Relaxed point defects in MgBeSn2P4 (I-4)

Each is one defect in a periodic cell, named by the atoms that it adds and removes. Nearby atoms may have rearranged, and its site needn't be the most stable one. Unless it was free, the lattice is the bulk crystal's, which may come from another functional.

One interstitial Mg atom (Be6Mg7P24Sn12), loosely relaxed in r2SCAN:
49
Lattice="2.8063 -8.4188 -5.6701 2.8063 8.4188 -5.6701 8.4188 -2.8063 5.6701" pbc="T T T"
Be 5.786 -2.696 -8.553
P 6.952 -1.421 -7.251
P 4.336 1.596 -7.188
P 4.915 -3.395 -6.704
Sn 5.642 -5.507 -5.653
Mg 8.334 -2.818 -5.706
Sn 11.207 -0.067 -5.739
Sn 5.591 -0.008 -5.686
Mg 2.86 -2.715 -5.428
P 4.064 -6.828 -4.212
P 12.703 -4.347 -4.183
P 9.616 -1.255 -4.189
P 7.12 1.283 -4.166
P 4.04 4.341 -4.191
P 7.228 -4.354 -4.074
P 4.108 -1.165 -4.005
Sn 5.674 -8.294 -2.88
Be 2.809 -5.608 -2.87
Be 8.512 -5.592 -2.865
Sn 11.21 -2.69 -2.858
Be 8.377 0.001 -2.871
Sn 5.517 2.761 -2.857
Sn 11.195 2.767 -2.884
Be 8.283 5.524 -2.937
Sn 5.654 -2.808 -2.832
Be 2.76 0.007 -2.789
Mg 11.467 -5.978 -2.655
P 7.259 -6.822 -1.561
P 4.075 -4.356 -1.562
P 1.482 -1.306 -1.554
P 9.657 1.246 -1.567
P 7.027 4.343 -1.612
P 9.776 -4.35 -1.518
P 7.177 -1.276 -1.515
P 3.986 1.284 -1.502
Mg 5.611 -5.657 -0.067
Sn 8.326 2.807 -0.145
Sn 2.788 -2.816 -0.043
Sn 8.406 -2.83 0.023
Mg 5.587 -0.004 -0.044
Mg 11.142 -0.016 0.018
P 9.933 -7.202 1.484
P 6.839 -4.128 1.482
P 9.946 -1.622 1.531
P 4.316 -1.528 1.465
P 6.88 1.517 1.468
Sn 8.395 -0.306 3.072
P 6.681 -1.799 4.148
Mg 8.412 -2.812 5.645
